Relaxed structures from a DFT study of the aqueous equilibrium [Ga(H3SiO4)(H2O)5]²⁺ ⇌ [Ga(H3SiO4)(OH)(H2O)4]⁺ + H⁺; ligand, in any protonation state: silicate

They can include metastable forms and fragments. Learned potentials proposed many of the starting structures.

A dissolved species (1 Ga, 13 H, 9 O and 1 Si atoms, charge +2, singlet), relaxed in B3LYP-D4 in a continuum of water:
24
pbc="F F F"
Ga 0.742 -0.419 0.334
O -0.904 -0.871 -0.422
Si -2.103 0.078 -0.89
O -2.572 0.915 0.456
O -3.428 -0.682 -1.463
O -1.444 1.099 -2.015
O 1.798 -1.711 -0.817
O 0.63 -1.902 1.701
O -0.109 0.912 1.632
O 2.489 0.084 1.238
O 1.108 1.001 -1.076
H -3.237 1.617 0.41
H -3.396 -1.109 -2.333
H -1.963 1.822 -2.401
H 2.335 -2.379 -0.356
H 2.371 -1.308 -1.492
H -0.266 -2.257 1.839
H 0.994 -1.709 2.583
H 0.319 1.782 1.71
H -1.059 1.082 1.401
H 3.3 -0.128 0.743
H 2.586 1.004 1.543
H 1.529 1.821 -0.765
H 0.281 1.256 -1.561

A dissolved species (1 Ga, 13 H, 9 O and 1 Si atoms, charge +2, singlet), relaxed in B3LYP-D4 in a continuum of water:
24
pbc="F F F"
Ga -0.77 -0.085 -0.446
O -0.121 0.219 1.279
Si 1.39 0.342 1.787
O 2.134 -1.067 1.351
O 2.027 1.624 0.953
O 1.589 0.505 3.397
O 0.604 -1.542 -0.856
O 0.437 1.344 -1.242
O -2.14 -1.416 0.222
O -1.453 -0.498 -2.311
O -2.228 1.317 -0.31
H 3.083 -1.202 1.49
H 2.963 1.861 1.033
H 1.351 1.34 3.829
H 1.275 -1.611 -0.129
H 0.239 -2.433 -0.994
H 0.865 1.127 -2.088
H 1.151 1.62 -0.612
H -1.891 -1.868 1.047
H -2.433 -2.104 -0.401
H -2.004 0.188 -2.727
H -0.79 -0.762 -2.973
H -3.145 1.006 -0.41
H -2.131 2.093 -0.889

A dissolved species (1 Ga, 13 H, 9 O and 1 Si atoms, charge +2, singlet), relaxed in B3LYP-D4 in a continuum of water:
24
pbc="F F F"
Ga -0.171 -0.286 0.83
O 0.752 1.064 -0.074
Si 0.9 1.319 -1.645
O -0.635 1.481 -2.232
O 1.611 -0.053 -2.244
O 1.721 2.662 -2.069
O 0.668 -1.735 -0.323
O -0.958 1.023 2.155
O 1.302 -0.603 2.184
O -1.247 -1.718 1.779
O -1.803 -0.168 -0.399
H -0.809 1.551 -3.183
H 1.738 -0.178 -3.197
H 2.678 2.703 -1.915
H 0.087 -2.464 -0.597
H 1.08 -1.359 -1.143
H -1.082 1.923 1.805
H -1.796 0.769 2.582
H 1.746 -1.469 2.147
H 1.082 -0.441 3.119
H -1.859 -2.24 1.231
H -0.739 -2.354 2.313
H -1.639 0.456 -1.151
H -2.628 0.118 0.03

A dissolved species (1 Ga, 13 H, 9 O and 1 Si atoms, charge +2, singlet), relaxed in B3LYP-D4 in a continuum of water:
24
pbc="F F F"
Ga 0.701 -0.381 0.4
O -0.978 -0.827 -0.287
Si -2.134 0.127 -0.843
O -1.441 0.982 -2.081
O -2.537 1.131 0.406
O -3.505 -0.621 -1.314
O 1.676 -1.814 -0.662
O 0.5 -1.69 1.923
O -0.077 1.09 1.582
O 2.497 0.093 1.214
O 1.106 0.89 -1.136
H -1.927 1.682 -2.544
H -3.145 1.876 0.284
H -3.501 -1.167 -2.115
H 2.241 -2.433 -0.167
H 2.205 -1.496 -1.415
H 1.311 -2.008 2.356
H -0.042 -2.475 1.725
H 0.395 1.941 1.586
H -1.016 1.288 1.334
H 2.584 0.938 1.691
H 3.26 0.033 0.613
H 1.539 1.728 -0.9
H 0.287 1.113 -1.65

A dissolved species with 12 outer waters (1 Ga, 37 H, 21 O and 1 Si atoms, charge +2, singlet), relaxed in B3LYP-D4 in a continuum of water:
60
pbc="F F F"
Ga 0.074 -0.068 0.885
O -1.75 -0.352 0.388
Si -2.864 0.737 -0.031
O -2.291 1.459 -1.407
O -2.953 1.862 1.171
O -4.35 0.11 -0.24
O 0.792 -1.566 -0.208
O -0.1 -1.276 2.475
O -0.465 1.49 2.101
O 1.985 0.399 1.444
O 0.317 1.132 -0.742
H -2.734 2.272 -1.752
H -3.321 2.766 0.966
H -4.467 -0.713 -0.786
H 1.239 -2.314 0.277
H 1.349 -1.342 -1.005
H 0.768 -1.463 2.912
H -0.477 -2.184 2.254
H 0.166 2.251 2.114
H -1.373 1.825 1.88
H 2.046 1.314 1.818
H 2.642 0.395 0.684
H 0.952 1.896 -0.718
H -0.539 1.429 -1.137
O -4.581 -2.225 -1.558
H -3.71 -2.585 -1.26
H -4.515 -2.164 -2.523
O 1.727 3.032 2.017
H 2.171 3.64 2.627
H 1.994 3.279 1.101
O -2.136 -2.872 -0.48
H -1.486 -3.037 -1.181
H -1.961 -1.936 -0.188
O 1.895 -3.552 1.205
H 2.621 -4.072 0.829
H 2.271 -3.059 1.968
O -0.863 -3.725 1.837
H -1.345 -3.563 0.992
H 0.049 -3.952 1.566
O 2.348 -1.04 -2.31
H 1.917 -0.631 -3.077
H 2.793 -1.863 -2.643
O -3.955 4.245 0.485
H -3.822 4.217 -0.49
H -3.425 4.996 0.794
O 3.597 -3.323 -3.049
H 4.324 -3.192 -3.678
H 3.017 -3.972 -3.479
O 3.648 0.601 -0.607
H 4.586 0.381 -0.504
H 3.289 0 -1.309
O 2.278 2.967 -0.637
H 2.961 2.262 -0.732
H 2.432 3.604 -1.351
O 2.475 -1.736 3.197
H 2.91 -1.694 4.062
H 2.675 -0.896 2.737
O -3.526 3.76 -2.225
H -4.33 3.66 -2.761
H -2.97 4.384 -2.718

A dissolved species (1 Ga, 10 H, 8 O and 1 Si atoms, charge +1, singlet), relaxed in B3LYP-D4 in a continuum of water:
20
pbc="F F F"
Ga 1.064 0.239 0.681
O -0.57 -0.58 0.769
Si -1.969 -0.583 -0.005
O -2.173 -1.802 -1.084
O -3.165 -0.765 1.097
O -2.04 0.879 -0.783
O 2.088 0.999 1.983
O 1.821 0.052 -1.157
O 1.968 -1.574 1.101
O 0.212 2.009 0.043
H 1.917 1.949 2.054
H -1.626 -1.813 -1.884
H 0.742 2.595 -0.522
H 2.941 -1.591 1.11
H 2.629 -0.484 -1.256
H -4.056 -0.992 0.79
H -2.765 1.099 -1.387
H -0.648 1.832 -0.421
H 1.943 0.859 -1.687
H 1.685 -2.329 0.557

A dissolved species (1 Ga, 12 H, 9 O and 1 Si atoms, charge +1, singlet), relaxed in B3LYP-D4 in a continuum of water:
23
pbc="F F F"
Ga -0.477 0.785 0.48
O 0.651 -1.083 0.62
Si 1.09 -1.98 -0.717
O 1.903 -3.331 -0.342
O -0.289 -2.279 -1.507
O 2.112 -0.961 -1.496
O -1.986 -0.122 1.606
O 0.443 1.357 1.985
O 1.085 1.507 -0.725
O -1.335 0.066 -1.026
O -1.526 2.573 0.309
H 2.463 -1.181 -2.373
H -1.237 0.647 -1.796
H -0.148 1.524 2.733
H -0.868 -1.454 -1.465
H 1.599 0.773 -1.137
H -1.839 2.796 -0.585
H 1.435 -4.104 0.009
H -2.168 0.254 2.484
H -1.053 3.357 0.638
H 1.726 2.028 -0.213
H -2.843 -0.176 1.149
H 1.263 -0.997 1.371

A dissolved species (1 Ga, 12 H, 9 O and 1 Si atoms, charge +1, singlet), relaxed in B3LYP-D4 in a continuum of water:
23
pbc="F F F"
Ga 0.662 -0.625 0.5
O 0.267 1.32 -0.411
Si -1.09 1.634 -1.332
O -1.07 3.098 -2.026
O -1.094 0.523 -2.504
O -2.291 1.457 -0.222
O 2.428 -0.717 -0.612
O 1.48 0.275 1.9
O 0.987 -2.492 1.365
O -0.182 -1.399 -0.987
O -1.185 -0.426 1.481
H 0.641 2.009 0.165
H -1.321 3.887 -1.523
H -0.78 -0.352 -2.114
H -3.224 1.502 -0.485
H 2.477 -1.477 -1.216
H 3.26 -0.715 -0.108
H 2.415 0.044 1.988
H 1.007 -2.494 2.338
H 0.364 -3.192 1.103
H -0.898 -1.99 -0.711
H -1.077 -0.092 2.387
H -1.775 0.219 1.022

A dissolved species (1 Ga, 12 H, 9 O and 1 Si atoms, charge +1, singlet), relaxed in B3LYP-D4 in a continuum of water:
23
pbc="F F F"
Ga -0.777 0.578 -0.366
O 0.104 -1.402 -0.159
Si 1.521 -1.699 0.676
O 1.846 -3.277 0.852
O 2.619 -0.915 -0.262
O 1.298 -1.062 2.141
O -2.481 -0.127 0.634
O -0.117 0.98 1.35
O 1.029 1.129 -1.294
O -1.412 0.058 -2.028
O -1.451 2.53 -0.598
H 0.761 -0.21 2.05
H -2.336 -0.228 -1.999
H 0.444 1.769 1.328
H 3.544 -0.828 0.018
H 1.324 2.027 -1.068
H -2.144 2.644 -1.271
H 2.298 -3.768 0.15
H -2.638 0.305 1.49
H -1.779 2.962 0.21
H 1.769 0.531 -1.037
H -3.326 -0.1 0.155
H -0.097 -1.896 -0.972

A dissolved species (1 Ga, 12 H, 9 O and 1 Si atoms, charge +1, singlet), relaxed in B3LYP-D4 in a continuum of water:
23
pbc="F F F"
Ga 0.186 -0.885 -0.722
O -0.085 -0.236 1.025
Si -0.599 1.165 1.583
O -2.122 1.387 0.982
O -0.725 1.275 3.21
O 0.439 2.308 0.983
O 2.081 -1.514 -0.077
O -0.64 -2.684 -0.1
O -1.737 -0.208 -1.225
O 0.971 0.974 -1.338
O 0.447 -1.658 -2.39
H -2.598 2.221 1.111
H 0.081 1.287 3.748
H 0.282 3.252 1.139
H 2.733 -1.619 -0.79
H 2.491 -0.932 0.585
H -0.541 -2.87 0.849
H -0.319 -3.473 -0.569
H -2.103 0.442 -0.579
H -1.803 0.2 -2.104
H 1.883 0.929 -1.669
H 0.967 1.637 -0.605
H 0.709 -0.999 -3.048

A dissolved species with 12 outer waters (1 Ga, 36 H, 21 O and 1 Si atoms, charge +1, singlet), relaxed in B3LYP-D4 in a continuum of water:
59
pbc="F F F"
Ga -0.28 -0.866 -0.238
O -0.904 -0.327 1.501
Si -1.751 0.96 1.952
O -3.206 0.913 1.2
O -1.978 1.038 3.571
O -0.876 2.283 1.447
O 1.609 -0.767 0.567
O -0.502 -2.818 0.297
O -2.253 -0.827 -0.867
O -0.14 1.119 -0.871
O 0.359 -1.432 -1.946
H -3.689 1.766 1.018
H -1.135 1.031 4.089
H -1.265 3.19 1.527
H 2.306 -0.774 -0.137
H 1.728 0.059 1.105
H 0.189 -3.18 0.923
H -0.499 -3.405 -0.502
H -2.786 -0.266 -0.261
H -2.368 -0.434 -1.783
H 0.693 1.356 -1.356
H -0.271 1.766 -0.141
H 0.141 -0.809 -2.663
O -4.383 3.287 0.8
H -4.593 3.465 -0.13
H -3.641 3.896 1.018
O 1.231 -3.735 2.105
H 2.143 -3.489 1.889
H 0.923 -3.048 2.75
O -2.519 0.269 -3.265
H -2.964 -0.31 -3.903
H -1.606 0.393 -3.619
O -0.442 -3.925 -2.181
H 0.312 -4.505 -2.366
H -0.093 -2.991 -2.276
O 0.07 -1.764 3.563
H -0.686 -2.15 4.031
H -0.323 -1.283 2.783
O 0.09 0.55 -4.09
H 0.433 0.268 -4.951
H 0.829 1.017 -3.638
O 1.74 1.501 2.095
H 2.478 2.114 1.959
H 0.932 1.989 1.825
O -2.1 4.699 1.582
H -2.149 5.114 2.458
H -1.749 5.388 0.994
O 2.031 1.547 -2.4
H 2.612 2.322 -2.383
H 2.592 0.754 -2.209
O 0.579 0.769 4.626
H 0.517 -0.191 4.421
H 1.116 1.119 3.884
O 2.968 -0.886 -1.739
H 2.069 -1.249 -1.969
H 3.648 -1.524 -2.057
O 4.953 -2.606 -2.608
H 5.119 -3.331 -1.985
H 4.741 -3.05 -3.444
